Relaxed crystal structures

Sc2Pd3Sn (P-3m1), relaxed in r2SCAN:
{"group": "P-3m1", "cell": {"a": 4.621, "c": 11.443}, "sites": [["Sc", "1a", 0, 0, 0], ["Sc", "1b", 0, 0, 0.5], ["Sc", "2d", "1/3", "2/3", 0.1721], ["Pd", "2c", 0, 0, 0.2463], ["Pd", "2d", "1/3", "2/3", 0.4219], ["Pd", "2d", "1/3", "2/3", 0.9231], ["Sn", "2d", "1/3", "2/3", 0.6686]]}

Sc2Pd3Sn (P-3m1), relaxed in r2SCAN:
{"group": "P-3m1", "cell": {"a": 4.637, "c": 5.69}, "sites": [["Sn", "1a", 0, 0, 0], ["Sc", "2d", "1/3", "2/3", 0.3099], ["Pd", "1b", 0, 0, 0.5], ["Pd", "2d", "1/3", "2/3", 0.7931]]}
